Relaxed structures: amorphous SiO2/HfO2 with an oxide layer of 75% Ga and 25% Mg

Each slab has the added oxide between SiO2 below and HfO2 above. Learned potentials melted, quenched and relaxed it. DFT then relaxed only its middle, for up to 12 steps.

A slab (Ga6Hf24Mg2O107Si24), relaxed in r2SCAN:
163
Lattice="10.5 0 0 0 10.5 0 0 0 29" pbc="T T F"
O 1.267 0.123 5.452
O 6.557 0.323 5.647
O 2.345 2.781 5.624
O 0.49 7.967 5.557
O 9.202 10.196 5.693
O 3.813 0.568 5.764
O 9.549 5.747 5.945
Si 0.176 9.542 6.024
Si 2.338 1.19 6.082
O 1.743 5.409 6.109
O 5.148 8.707 6.053
O 7.135 4.186 6.27
O 4.388 4.452 6.337
Si 0.481 6.482 6.343
Si 5.132 10.328 6.309
O 7.004 6.656 6.366
Si 2.765 4.144 6.479
Si 8.097 5.47 6.646
Si 7.849 10.387 6.577
Si 6.256 7.944 6.984
Si 5.749 4.013 7.161
O 7.51 8.94 7.248
O 0.181 9.492 7.639
O 1.971 1.234 7.665
O 5.652 2.505 7.715
O 7.8 0.941 7.839
O 5.297 0.058 7.935
O 0.517 6.892 7.917
O 2.685 3.723 8.05
O 8.501 5.274 8.221
O 5.387 7.601 8.315
Si 6.307 1.23 8.486
O 5.978 4.854 8.551
Si 0.326 8.301 8.707
Si 2.272 2.344 8.795
Si 5.801 6.311 9.292
O 9.442 7.802 9.458
Si 8.752 6.27 9.567
O 3.487 1.665 9.713
O 1.045 2.69 9.745
O 1.522 8.641 9.689
O 6.544 1.553 10.026
O 7.213 6.635 10.011
O 4.671 6.215 10.434
O 9.514 5.428 10.686
Mg 0.142 3.938 10.796
Si 3.451 0.991 11.178
Si 2.041 8.713 11.195
O 3.097 9.918 11.253
Si 6.361 1.526 11.61
O 3.011 4.599 11.613
Si 3.717 6.079 11.701
O 2.605 7.274 11.651
O 4.876 1.046 11.932
O 2.449 1.878 12.082
O 7.42 0.46 12.193
O 0.815 9.09 12.179
O 6.577 2.974 12.309
Si 2.43 3.419 12.566
O 0.842 3.754 12.742
O 4.468 6.247 13.122
O 7.656 8.493 13.227
Si 7.962 10.092 13.409
O 9.546 10.391 13.595
O 8.76 2.797 13.701
Si 7.287 3.477 13.676
O 7.383 5.105 13.718
Si 0.323 9.416 13.662
O 3.292 3.421 13.942
Hf 8.315 6.805 14.012
O 10.167 7.995 14.249
O 10.151 5.647 14.45
Hf 10.318 3.585 14.589
Ga 3.835 6.898 14.652
O 1.43 9.823 14.709
O 7.2 10.479 14.812
O 6.478 3.02 15.047
O 2.036 6.928 15.034
O 4.442 8.718 14.961
Si 0.472 6.875 15.193
O 3.54 1.038 15.326
Si 2.969 2.533 15.277
O 1.358 2.682 15.479
Ga 3.019 9.826 15.542
O 7.647 7.346 15.769
Hf 6.224 8.966 15.955
Ga 6.832 1.492 16.111
O 9.262 3.873 16.224
O 4.486 6.2 16.187
O 3.797 3.36 16.431
Mg 5.553 4.434 16.421
O 10.359 7.038 16.665
O 5.845 0.161 16.927
O 8.443 1.335 17.113
O 2.882 9.129 17.355
O 5.395 8.204 17.621
O 6.438 2.782 17.651
O 7.255 5.379 17.728
Hf 8.735 6.9 17.84
Hf 8.487 3.464 17.92
O 7.887 8.869 17.928
O 2.159 5.439 17.971
Hf 3.745 6.958 18.006
O 2.42 1.644 18.135
Ga 8.679 0.023 18.349
Hf 3.173 3.626 18.31
O 4.644 5.072 18.345
Ga 3.316 0.014 18.493
O 9.596 5.116 18.655
O 10.365 10.308 19.02
O 9.738 2.432 19.07
O 10.169 7.435 19.297
Hf 6.013 1.819 19.419
Hf 0.816 5.646 19.436
Hf 6.211 8.803 19.362
O 4.895 10.49 19.42
Hf 0.884 1.621 19.497
Hf 6.22 5.429 19.493
O 4.449 2.893 19.638
O 4.902 7.147 19.703
Ga 0.847 8.805 19.673
O 7.445 0.143 19.846
O 7.462 7.064 19.839
O 2.155 7.287 19.811
O 1.734 3.623 19.853
O 7.257 3.591 19.931
O 2.124 10.334 19.965
O 0.964 1.82 21.576
O 6.21 1.826 21.581
O 0.955 5.324 21.58
O 6.207 5.32 21.567
O 0.957 8.815 21.582
O 6.21 8.816 21.575
O 3.488 1.818 21.775
O 8.736 1.822 21.77
O 3.481 5.32 21.768
O 8.735 5.322 21.779
O 3.485 8.818 21.77
O 8.736 8.823 21.783
Hf 2.373 0.068 22.061
Hf 7.623 0.072 22.065
Hf 2.371 3.569 22.059
Hf 7.62 3.573 22.06
Hf 2.367 7.069 22.064
Hf 7.622 7.071 22.06
Hf 4.956 1.819 23.164
Hf 10.207 1.822 23.159
Hf 4.958 5.319 23.151
Hf 10.206 5.321 23.167
Hf 4.956 8.817 23.157
Hf 10.208 8.821 23.169
O 1.001 0.071 23.532
O 6.249 0.069 23.533
O 1 3.573 23.532
O 6.25 3.576 23.532
O 0.999 7.072 23.542
O 6.249 7.066 23.528
O 3.81 0.067 23.588
O 9.061 0.078 23.593
O 3.809 3.571 23.585
O 9.059 3.57 23.589
O 3.809 7.069 23.584
O 9.058 7.072 23.594

A slab (Ga6Hf24Mg2O107Si24), relaxed in r2SCAN:
163
Lattice="10.5 0 0 0 10.5 0 0 0 29" pbc="T T F"
O 7.506 3.908 5.347
O 5.923 6.235 5.537
O 10.264 2.8 5.625
Si 8.931 3.667 6.133
Si 6.281 4.722 6.108
O 4.933 3.802 6.18
O 3.517 6.931 6.166
O 5.306 8.948 6.179
O 1.143 0.468 6.255
O 2.437 2.69 6.261
O 9.44 5.187 6.443
Si 5.055 7.336 6.403
O 4.754 1.205 6.473
Si 0.943 2.064 6.54
O 1.452 8.335 6.661
Si 3.985 2.627 6.81
O 1.377 5.684 6.986
Si 4.836 10.209 7.137
Si 2.263 7.018 7.169
Si 1.723 9.815 7.24
O 8.547 2.899 7.516
O 6.855 5.044 7.598
O 3.308 9.922 7.565
Si 10.419 5.594 7.665
O 5.298 7.05 7.99
O 0.447 2.175 8.11
O 3.798 2.827 8.414
O 10.167 6.987 8.441
O 5.816 10.239 8.443
Si 6.586 6.3 8.582
O 7.691 7.498 8.647
Si 9.658 3 8.695
O 2.628 7.058 8.75
O 1.031 9.946 8.661
O 10.247 4.505 8.847
Si 9.028 7.456 9.527
O 9.366 8.996 9.716
Si 4.319 2.631 9.918
Si 6.006 0.144 9.983
Si 0.327 9.555 10.032
O 6.211 5.925 10.092
O 9.238 2.507 10.158
O 7.495 0.692 10.308
O 4.735 1.118 10.309
O 5.674 3.435 10.285
Si 2.471 7.32 10.35
O 3.041 3.259 10.665
O 1.323 8.449 10.722
O 5.859 9.372 10.927
O 10.276 0.255 11.014
Si 8.876 1.182 11.01
O 2.07 5.865 10.953
O 8.884 6.762 10.968
O 3.845 7.764 11.087
Si 5.845 4.771 11.179
Si 2.897 4.612 11.551
O 4.41 5.089 11.875
Si 4.986 8.514 11.954
O 7.033 4.8 12.233
Ga 7.743 6.459 12.347
O 8.678 1.347 12.614
O 2.093 4.018 12.799
O 6.148 7.675 12.754
O 1.184 1.385 12.925
O 4.141 9.519 12.979
O 3.687 1.823 13.186
Si 2.176 2.491 13.374
Mg 10.376 0.212 13.463
Si 4.306 0.438 13.751
O 5.889 0.629 14.002
Ga 7.731 0.693 14.044
O 8.337 6.564 14.115
O 8.805 9.716 14.296
Mg 6.642 7.6 14.697
O 6.08 3.373 14.766
O 1.855 2.923 14.925
O 2.189 5.756 15.222
O 5.485 6.183 15.151
O 3.8 0.416 15.337
O 0.526 10.332 15.424
Si 5.823 4.731 15.633
O 7.648 1.325 15.747
Si 1.571 4.329 15.651
Hf 8.959 6.182 15.939
Hf 5.829 1.847 15.994
O 10.479 4.703 16.056
Ga 9.472 9.388 16.055
Ga 2.157 10.417 16.114
O 10.464 7.628 16.195
Ga 1.766 7.14 16.344
O 7.346 4.896 16.447
O 7.882 8.097 16.371
O 4.582 4.056 16.531
O 2.743 8.668 16.733
O 2.01 3.811 17.156
O 5.655 0.2 17.807
O 2.517 0.512 17.835
O 6.354 2.63 17.78
O 8.807 10.215 17.787
O 5.539 8.167 17.92
Ga 7.217 9.151 17.892
O 2.021 6.13 17.968
O 9.139 5.725 18.084
Hf 4.019 9.5 18.228
Hf 0.352 4.368 18.29
Hf 3.7 4.381 18.295
O 9.36 3.005 18.38
Hf 7.504 4.194 18.497
O 5.621 5.257 18.452
O 4.032 2.687 19.265
Hf 9.001 1.216 19.409
O 7.502 8.019 19.408
Hf 5.789 1.552 19.493
O 1.455 3.242 19.456
Hf 5.631 6.873 19.544
O 0.328 8.121 19.523
Hf 2.213 1.476 19.597
O 3.713 8.102 19.623
Hf 9.194 7.008 19.682
Hf 1.982 7.071 19.724
O 3.975 0.225 20.004
O 7.344 0.201 20.031
O 0.352 0.605 19.979
O 7.405 2.733 19.955
O 0.356 5.556 20.044
O 3.728 5.575 20.033
O 7.462 5.561 20.09
O 2.13 1.435 21.712
O 5.631 1.439 21.712
O 9.132 1.434 21.713
O 2.129 6.683 21.696
O 5.627 6.687 21.695
O 9.133 6.683 21.699
O 2.13 4.153 21.896
O 5.632 4.158 21.898
O 9.134 4.153 21.894
O 2.13 9.408 21.903
O 5.632 9.412 21.906
O 9.13 9.408 21.903
Hf 0.38 0.022 22.194
Hf 3.88 0.022 22.194
Hf 7.382 0.023 22.196
Hf 0.383 5.27 22.177
Hf 3.88 5.269 22.177
Hf 7.384 5.269 22.175
Hf 2.131 2.685 23.294
Hf 5.632 2.687 23.293
Hf 9.133 2.687 23.293
Hf 2.129 7.929 23.285
Hf 5.63 7.93 23.285
Hf 9.13 7.931 23.286
O 7.379 6.635 23.649
O 0.384 1.388 23.67
O 3.882 1.388 23.669
O 7.382 1.39 23.671
O 0.381 3.832 23.712
O 3.88 3.83 23.71
O 7.384 3.832 23.708
O 0.384 6.634 23.654
O 3.879 6.632 23.653
O 0.378 9.075 23.716
O 3.879 9.074 23.714
O 7.381 9.075 23.718

A slab (Ga6Hf24Mg2O107Si24), relaxed in r2SCAN:
163
Lattice="10.5 0 0 0 10.5 0 0 0 29" pbc="T T F"
O 0.204 5.249 5.449
O 2.096 7.242 5.582
O 9.776 2.42 5.703
O 7.091 1.838 5.849
O 10 7.893 5.804
O 7.37 8.236 5.787
O 4.869 7.239 5.918
O 8.949 10.359 5.913
Si 0.604 6.722 6.069
Si 8.625 1.405 6.335
Si 10.411 3.842 6.285
Si 3.409 7.758 6.427
Si 8.78 8.806 6.386
O 4.255 3.054 6.454
O 3.461 9.398 6.451
Si 6.324 7.329 6.639
Si 5.748 2.313 6.737
O 7.015 5.874 6.829
O 1.421 3.504 6.868
O 9.135 4.276 7.198
O 5.224 0.851 7.258
O 2.651 1.291 7.445
Si 2.862 2.906 7.375
Si 3.783 0.12 7.482
O 6.499 3.457 7.608
Si 7.624 4.631 7.653
O 0.657 6.54 7.687
O 3.221 7.095 7.905
O 8.755 1.414 7.978
O 8.639 8.682 8.034
O 6.136 8.044 8.103
Si 1.826 6.92 8.728
O 3.176 3.6 8.834
O 3.758 9.966 8.943
Si 7.291 8.768 8.993
O 7.843 4.937 9.216
O 7.026 10.352 9.241
Si 8.082 1.079 9.405
O 1.599 8.376 9.407
O 1.941 5.773 9.812
O 7.345 2.392 9.967
Si 2.722 9.366 10.012
Si 2.514 4.314 10.148
Si 7.447 3.942 10.448
O 7.638 8.003 10.356
O 9.23 0.664 10.481
O 1.947 0.064 10.767
O 1.276 3.561 10.912
O 6.027 4.379 11.007
O 3.582 8.546 11.141
O 3.58 4.492 11.304
O 8.487 4.013 11.687
Si 8.339 8.008 11.842
O 9.828 7.491 11.979
Si 9.094 0.36 12.072
Si 4.921 4.34 12.17
Si 1.629 0.383 12.311
O 8.205 9.571 12.368
Si 1.335 3.276 12.513
O 0.091 0.13 12.664
O 2.08 1.858 12.69
Si 3.367 8.526 12.726
O 8.357 1.582 12.836
O 7.328 7.224 12.823
O 4.927 2.991 13.031
Si 8.723 3.154 13.04
O 5.102 5.616 13.139
O 10.349 3.171 13.19
O 2.623 9.935 13.218
O 2.477 7.316 13.306
Mg 0.392 6.95 13.434
O 2.045 4.298 13.544
O 4.709 8.677 13.632
Hf 5.903 7.068 14.087
O 7.925 3.675 14.323
Ga 4.716 2.516 14.738
O 5.683 0.897 14.811
O 10.21 5.5 14.762
Mg 3.934 10.288 14.894
Ga 0.992 4.209 15.032
Ga 2.641 7.435 15.22
O 0.801 7.819 15.232
O 3.287 1.583 15.458
O 7.17 6.185 15.585
O 4.364 6.666 15.569
O 7.173 8.695 15.599
Ga 7.035 4.324 15.725
Hf 7.166 0.25 15.883
O 0.632 2.645 15.948
O 5.206 3.965 15.858
O 2.069 5.584 16.114
O 8.61 1.468 16.186
O 3.137 9.008 16.204
Hf 0.062 6.474 16.5
Si 7.473 7.455 16.615
Ga 2.117 1.904 16.796
Ga 9.488 2.829 17.008
Hf 3.89 5.329 16.974
O 8.95 7.423 17.245
O 7.687 3.873 17.407
O 10.3 4.592 17.431
O 6.27 0.38 17.559
O 2.722 3.488 17.664
O 6.385 7.352 17.757
O 1.695 0.414 17.87
O 1.044 7.523 18.045
Hf 2.687 8.825 18.146
O 3.768 6.957 18.324
O 4.924 4.446 18.632
O 9.882 2.317 18.789
Hf 6.753 4.03 19.179
O 4.308 9.345 19.195
O 9.524 9.642 19.232
Hf 5.7 0.434 19.427
Hf 0.355 0.594 19.411
Hf 0.217 4.282 19.413
O 4.228 1.761 19.483
Hf 5.503 7.593 19.457
Hf 10.263 7.835 19.539
Hf 3.336 3.446 19.564
O 9.663 5.893 19.722
O 6.901 2.187 19.938
O 1.926 5.176 19.864
O 1.481 9.197 19.932
O 1.61 2.358 20.01
O 6.758 5.838 19.994
O 6.708 9.154 19.992
O 0.331 0.453 21.591
O 5.58 0.452 21.592
O 0.33 3.951 21.588
O 5.58 3.953 21.594
O 0.329 7.458 21.59
O 5.58 7.451 21.59
O 8.109 0.45 21.791
O 2.859 0.456 21.785
O 8.107 3.949 21.787
O 2.859 3.955 21.787
O 2.858 7.457 21.782
O 8.108 7.453 21.789
Hf 1.744 2.205 22.073
Hf 6.993 2.199 22.077
Hf 1.744 5.707 22.071
Hf 6.994 5.701 22.076
Hf 1.741 9.207 22.071
Hf 6.993 9.202 22.076
Hf 4.328 0.453 23.177
Hf 9.581 0.451 23.179
Hf 4.33 3.954 23.178
Hf 9.581 3.951 23.174
Hf 4.328 7.455 23.174
Hf 9.58 7.454 23.177
O 0.376 2.205 23.547
O 0.377 5.706 23.544
O 5.626 5.706 23.55
O 0.372 9.207 23.546
O 5.619 9.202 23.544
O 3.183 2.206 23.602
O 5.625 2.202 23.55
O 8.434 2.202 23.604
O 3.184 5.707 23.598
O 8.436 5.701 23.599
O 3.177 9.206 23.601
O 8.429 9.203 23.609

A slab (Ga6Hf24Mg2O107Si24), relaxed in r2SCAN:
163
Lattice="10.5 0 0 0 10.5 0 0 0 28" pbc="T T F"
O 7.592 0.254 5.045
O 5.003 0.852 5.036
O 8.409 8.034 5.051
O 2.281 0.068 5.322
O 10.147 10.115 5.271
O 7.334 5.437 5.423
O 4.732 4.597 5.485
O 6.743 2.852 5.591
Si 8.635 9.6 5.573
Si 6.46 1.243 5.706
Si 3.574 0.929 5.834
O 3.147 2.494 5.789
O 2.041 4.934 5.759
O 9.927 5.965 5.856
Si 8.407 6.592 5.881
Si 6.264 4.363 6.041
Si 3.355 4.049 6.174
Si 0.918 10.482 6.22
Si 0.693 5.272 6.627
O 0.814 1.424 6.942
O 8.428 9.501 7.182
O 3.861 0.274 7.31
O 6.341 0.931 7.298
O 0.218 3.897 7.291
O 7.872 6.981 7.373
O 0.94 9.397 7.424
O 5.873 8.886 7.489
O 6.105 4.55 7.672
O 3.555 4.084 7.799
O 1.153 6.205 7.854
Si 7.405 8.448 7.878
Si 0.314 2.493 8.032
Si 5.293 10.36 7.95
O 9.287 2.164 8.426
Si 4.897 4.13 8.713
Si 0.456 9.226 8.932
O 10.203 7.826 9.229
O 1.33 2.372 9.318
Si 0.412 6.373 9.277
O 9.833 10.277 9.398
O 5.427 2.804 9.51
O 7.026 8.43 9.506
O 1.91 9.28 9.629
O 5.449 10.445 9.551
O 9.84 5.221 9.655
Si 9.194 1.212 9.764
O 4.662 5.242 9.922
O 7.642 1.298 10.126
O 1.608 6.425 10.344
O 7.562 3.999 10.415
Si 6.715 2.595 10.516
Si 5.807 9.128 10.461
Si 1.23 1.956 10.919
Si 8.771 4.988 10.882
O 10.12 1.638 11.043
O 4.192 9.067 11.014
Si 2.624 9.603 11.029
O 8.298 6.539 11.204
O 2.216 0.665 11.303
Si 4.596 5.506 11.528
Si 1.937 6.934 11.829
O 1.581 3.155 11.91
O 6.557 8.671 11.855
O 6.293 2.207 12.012
O 3.465 6.538 12.044
O 5.953 6.138 12.13
O 1.833 8.556 12.055
O 9.436 4.36 12.183
Si 7.179 7.173 12.194
O 4.295 4.173 12.352
O 0.844 6.237 12.803
Ga 0.618 4.328 12.902
Mg 9.898 7.371 13.607
O 7.9 7.195 13.66
O 9.965 9.379 13.774
Hf 6.157 1.928 13.931
O 4.167 2.208 13.92
Si 3.863 3.786 13.863
O 6.915 0.045 14.225
O 2.346 4.301 14.22
O 2.917 9.708 14.338
O 7.414 3.236 14.55
O 10.352 4.078 14.692
Ga 1.17 9.365 14.653
Ga 8.655 10.197 14.775
O 4.863 4.475 14.987
O 9.801 1.148 15.059
Ga 9.058 2.849 15.092
O 0.632 7.649 15.145
Hf 4.695 9.775 15.086
Mg 7.128 6.704 15.373
O 5.672 8.081 15.527
O 5.228 1.007 15.886
Hf 1.359 4.302 16.012
O 8.714 6.744 16.61
O 1.052 9.803 16.618
O 3.089 3.388 16.787
O 8.887 9.678 16.757
O 8.753 2.455 16.892
O 0.794 2.639 16.948
Hf 4.793 4.461 17.001
O 0.872 5.944 17.043
O 3.629 6.216 17.024
Hf 10.433 7.841 16.983
O 3.958 9.436 16.958
Hf 10.261 0.913 17.197
O 6.278 5.92 17.212
Hf 5.016 7.688 17.433
Ga 5.256 1.203 17.672
O 5.958 2.989 17.773
Hf 7.918 6.371 18.426
Hf 2.474 9.683 18.413
O 6.77 0.615 18.463
Hf 7.786 2.57 18.547
O 1.345 7.993 18.496
O 6.663 8.144 18.476
Hf 2.253 2.714 18.559
Hf 2.301 6.093 18.598
Ga 7.885 9.613 18.597
O 1.309 0.838 18.652
O 3.839 1.034 18.825
O 8.539 4.488 18.886
O 9.173 7.98 18.923
O 9.167 0.942 18.959
O 1.326 4.379 18.954
O 3.915 4.509 18.974
O 3.805 7.963 19.031
O 2.696 2.711 20.613
O 7.944 2.714 20.623
O 2.693 6.215 20.617
O 7.94 6.217 20.629
O 2.691 9.706 20.613
O 7.939 9.71 20.625
O 5.225 2.71 20.814
O 10.472 2.712 20.818
O 5.223 6.21 20.811
O 10.469 6.212 20.817
O 5.22 9.708 20.819
O 10.468 9.707 20.822
Hf 4.111 0.959 21.096
Hf 9.359 0.96 21.107
Hf 4.109 4.46 21.095
Hf 9.357 4.46 21.11
Hf 4.106 7.958 21.098
Hf 9.353 7.96 21.112
Hf 1.449 2.708 22.201
Hf 6.694 2.709 22.207
Hf 1.444 6.209 22.203
Hf 6.689 6.209 22.21
Hf 1.448 9.706 22.202
Hf 6.693 9.708 22.21
O 0.302 0.96 22.63
O 2.742 0.956 22.566
O 5.547 0.961 22.63
O 7.989 0.961 22.578
O 0.301 4.462 22.632
O 2.743 4.455 22.57
O 5.546 4.462 22.627
O 7.989 4.457 22.585
O 0.3 7.957 22.634
O 2.742 7.961 22.576
O 5.546 7.956 22.63
O 7.989 7.964 22.59

A slab (Ga6Hf24Mg2O107Si24), relaxed in r2SCAN:
163
Lattice="10.5 0 0 0 10.5 0 0 0 29" pbc="T T F"
O 1.678 7.81 5.42
O 2.26 10.498 5.652
O 1.025 2.388 5.862
O 1.518 5.007 5.917
O 9.948 6.637 5.885
O 4.038 8.484 6.072
O 7.526 5.428 6.191
Si 1.042 6.544 6.201
Si 2.509 8.99 6.178
Si 2.102 1.363 6.527
O 3.497 2.172 6.517
O 5.747 3.474 6.592
Si 0.705 3.779 6.637
O 9.637 4.157 6.61
O 5.216 6.1 6.552
O 5.687 0.768 6.677
Si 9.001 5.64 6.739
Si 6.244 4.941 7.038
Si 4.978 2.168 7.132
Si 4.938 7.596 7.08
O 6.199 8.6 7.352
O 2.074 9.091 7.73
O 1.365 6.654 7.8
Si 6.011 10.142 7.819
O 1.629 1.094 8.076
O 0.963 3.523 8.239
O 8.922 6.267 8.231
O 4.189 7.248 8.448
O 7.383 0.137 8.486
O 9.574 1.588 8.536
O 6.573 4.87 8.645
Si 1.471 7.997 8.725
O 4.911 2.234 8.775
O 4.709 10.22 8.844
Si 0.591 2.062 8.879
O 10.448 8.305 9.152
Si 8.236 1.189 9.354
O 7.447 2.591 9.502
Si 9.596 6.93 9.559
Si 4.519 1.047 9.811
Si 6.849 3.999 9.976
Si 3.847 7.22 10.013
O 2.323 7.782 10.068
O 10.316 5.591 10.231
O 3.058 1.426 10.278
O 3.932 5.688 10.428
O 0.589 1.693 10.569
O 7.882 4.885 10.844
O 8.654 0.835 10.868
O 5.577 3.758 10.937
O 8.826 7.574 10.864
O 4.722 8.044 11.109
O 5.358 0.665 11.158
Si 9.396 4.882 11.407
Si 4.478 4.731 11.606
Si 9.755 1.732 11.664
Ga 2.144 1.177 11.76
O 9.64 3.335 11.797
Ga 4.686 9.735 11.991
O 3.187 3.917 12.083
O 2.636 9.853 12.092
Si 9.495 7.478 12.368
O 0.433 8.262 12.497
O 9.624 5.871 12.671
O 5.127 5.591 12.825
O 9.912 0.967 13.033
Ga 4.713 7.295 13.073
Si 1.885 8.72 13.078
O 1.732 2.178 13.164
O 2.777 7.32 13.251
O 8.459 8.064 13.429
Si 2.563 3.517 13.542
O 5.114 8.962 13.547
O 1.748 4.738 14.232
O 3.796 3.153 14.495
O 1.936 9.388 14.515
Ga 9.857 0.834 14.832
Ga 2.403 6.308 14.88
O 6.468 3.569 14.967
Si 8.503 8.491 14.992
O 7.191 9.41 15.154
O 9.835 9.422 15.195
O 4.169 6.122 15.56
Ga 6.729 1.988 15.684
O 0.905 1.034 15.755
O 8.43 1.393 15.83
Hf 4.81 4.218 15.751
O 5.369 0.702 15.879
O 8.446 7.247 16.008
O 1.353 7.24 16.055
Si 6.034 9.744 16.214
Hf 1.215 9.629 16.316
O 5.092 8.525 16.667
O 3.803 3.347 17.272
O 6.321 5.232 17.447
O 2.723 0.271 17.514
Mg 1.379 1.892 17.469
O 6.631 2.388 17.619
O 10.033 5.177 17.604
O 6.887 10.178 17.6
O 10.018 10.322 17.635
O 10.014 2.468 17.784
Hf 8.258 6.325 17.767
Hf 4.893 6.787 17.835
Mg 4.703 1.619 17.904
Hf 8.443 1.306 18.017
O 3.013 5.914 17.965
Hf 1.033 6.538 17.965
O 1.53 8.522 18.334
O 6.842 7.53 18.583
O 9.711 7.528 18.611
O 1.56 3.057 19.067
Hf 6.511 3.884 19.233
Hf 10.088 3.873 19.223
Hf 3.217 4.172 19.173
O 4.442 8.227 19.213
Hf 3.012 9.707 19.203
Hf 6.316 9.283 19.302
Hf 10.176 9.343 19.286
O 4.803 0.224 19.549
O 8.263 2.724 19.54
O 4.793 2.908 19.545
O 8.245 5.273 19.598
O 1.175 5.488 19.734
O 4.936 5.482 19.661
O 8.306 10.358 19.671
O 1.256 0.082 19.812
O 3.038 4.228 21.369
O 6.541 4.228 21.37
O 10.041 4.23 21.372
O 3.04 9.478 21.357
O 6.538 9.48 21.358
O 10.041 9.483 21.356
O 3.039 1.504 21.552
O 6.54 1.505 21.556
O 10.04 1.509 21.554
O 3.04 6.752 21.563
O 6.541 6.753 21.562
O 10.041 6.755 21.552
Hf 1.289 0.39 21.84
Hf 4.788 0.388 21.838
Hf 8.29 0.391 21.839
Hf 1.289 5.638 21.852
Hf 4.79 5.638 21.854
Hf 8.291 5.637 21.854
Hf 3.04 2.97 22.948
Hf 3.04 8.226 22.945
Hf 6.541 8.227 22.944
Hf 10.041 8.225 22.939
Hf 6.54 2.97 22.95
Hf 10.04 2.971 22.952
O 1.291 4.264 23.325
O 4.789 4.263 23.323
O 8.289 4.263 23.326
O 1.289 9.516 23.31
O 4.788 9.517 23.311
O 8.287 9.516 23.308
O 1.29 1.821 23.37
O 4.788 1.822 23.368
O 8.29 1.821 23.372
O 1.285 7.076 23.374
O 4.79 7.077 23.377
O 8.294 7.077 23.374

A slab (Ga6Hf24Mg2O107Si24), relaxed in r2SCAN:
163
Lattice="10.5 0 0 0 10.5 0 0 0 29" pbc="T T F"
O 0.426 2.668 5.427
O 3.056 2.138 5.549
O 5.72 2.302 5.492
O 8.345 2.953 5.58
O 6.562 4.777 6.058
Si 6.883 3.196 6.187
Si 4.426 1.811 6.34
Si 9.728 3.36 6.288
Si 1.737 2.535 6.383
O 10.031 4.957 6.413
O 4.343 6.039 6.382
O 3.531 8.483 6.46
O 1.696 6.511 6.561
O 4.562 0.267 6.717
Si 3.181 6.99 6.962
Si 5.746 5.693 7.107
O 1.871 3.975 7.151
Si 0.891 5.282 7.253
O 1.403 1.349 7.459
O 6.633 6.939 7.595
Si 4.098 9.515 7.583
O 4.299 2.592 7.763
O 6.863 2.815 7.782
O 9.836 2.84 7.842
O 9.449 0.381 8.317
Si 0.095 1.511 8.415
O 5.412 4.876 8.468
O 5.341 8.984 8.472
Si 5.512 3.273 8.582
O 3.284 7.019 8.597
O 7.892 8.933 8.644
O 2.936 9.624 8.735
O 0.522 5.616 8.791
Si 6.588 8.017 8.799
Si 8.666 10.058 9.488
Si 2.865 8.259 9.622
O 0.517 1.741 9.947
O 1.389 7.79 10.089
O 5.447 3.002 10.18
Si 0.8 6.295 10.195
O 7.672 0.584 10.284
O 6.432 7.347 10.26
O 9.52 9.366 10.662
O 9.829 6.553 10.829
O 9.495 3.699 10.878
O 3.699 8.518 10.973
O 1.612 5.283 11.154
Si 10.362 2.403 11.262
O 6.918 4.958 11.342
Si 6.102 3.509 11.573
Si 6.533 6.578 11.672
Si 7.903 1.038 11.839
Ga 8.958 5.178 11.769
Ga 9.389 8.087 11.879
O 7.247 2.504 12.003
O 9.496 1.316 12.1
O 1.12 2.853 12.236
O 2.296 10.452 12.306
O 7.986 6.89 12.36
Si 3.106 9.113 12.383
Si 1.36 4.482 12.552
O 5.317 6.666 12.661
O 5.13 3.71 12.828
O 7.235 0.052 12.895
O 10.339 5.036 13.101
O 2.292 7.857 13.06
O 4.384 9.217 13.444
Mg 2.12 1.441 13.478
O 10.173 8.202 13.478
O 2.533 4.544 13.565
O 4.066 1.619 13.986
Ga 5.044 7.548 14.225
Si 1.133 8.055 14.177
Hf 5.706 0.078 14.258
Si 4.901 2.996 14.299
O 6.354 2.248 14.709
O 6.485 8.555 14.767
Ga 10.237 5.593 14.945
O 0.631 1.539 14.967
O 1.353 9.389 15.048
O 1.197 6.718 15.112
O 8.66 6.317 15.246
Mg 2.719 5.213 15.344
O 4.51 3.997 15.495
Ga 10.413 10.364 15.507
O 0.718 4.176 15.557
O 4.353 6.59 15.607
O 8.636 10.005 15.804
Si 0.137 2.741 15.994
O 9.028 2.757 16.039
O 5.286 0.085 16.091
Hf 7.924 7.919 16.066
Ga 7.246 2.629 16.251
Hf 5.125 5.488 17.136
O 6.718 6.741 17.25
O 6.539 3.918 17.404
O 0.13 10.459 17.389
O 0.769 2.425 17.466
O 2.947 5.054 17.482
O 9.403 8.153 17.496
O 7.012 1.366 17.643
O 3.527 1.57 17.767
O 3.381 9.526 17.826
O 6.909 9.246 17.856
Hf 5.172 0.169 18.019
Hf 8.66 10.438 17.983
Hf 1.843 0.454 18.25
O 0.132 5.02 18.225
Si 1.686 5.358 18.48
O 4.768 6.804 18.811
O 1.664 6.917 18.988
O 8.995 1.661 19.053
Hf 6.968 2.91 19.232
Hf 10.394 3.101 19.24
Hf 6.64 7.73 19.17
Hf 3.608 2.815 19.345
Hf 9.977 7.636 19.288
Hf 3.311 8.2 19.287
O 5.304 1.607 19.549
O 5.186 4.146 19.642
O 8.332 6.755 19.619
O 1.728 1.781 19.695
O 1.948 4.299 19.726
O 5.143 9.259 19.721
O 8.877 9.397 19.713
O 1.684 9.477 19.722
O 8.608 4.029 19.776
O 3.431 2.986 21.384
O 6.939 2.984 21.387
O 10.429 2.986 21.387
O 3.43 8.238 21.377
O 6.934 8.233 21.379
O 10.428 8.238 21.377
O 3.433 0.264 21.573
O 6.932 0.261 21.568
O 10.428 0.265 21.571
O 3.428 5.511 21.58
O 6.931 5.51 21.58
O 10.427 5.512 21.579
Hf 1.676 4.397 21.87
Hf 5.179 4.399 21.871
Hf 8.679 4.393 21.874
Hf 5.181 9.647 21.861
Hf 8.68 9.644 21.857
Hf 1.678 9.65 21.857
Hf 3.432 1.733 22.966
Hf 6.932 1.726 22.966
Hf 10.428 1.729 22.967
Hf 3.427 6.986 22.963
Hf 6.93 6.983 22.966
Hf 10.427 6.985 22.963
O 1.681 3.024 23.341
O 5.179 3.025 23.341
O 8.68 3.021 23.349
O 1.676 8.277 23.329
O 5.175 8.279 23.335
O 8.679 8.276 23.335
O 1.679 0.583 23.386
O 5.184 0.583 23.389
O 8.678 0.578 23.387
O 1.676 5.836 23.394
O 5.179 5.838 23.393
O 8.677 5.834 23.396
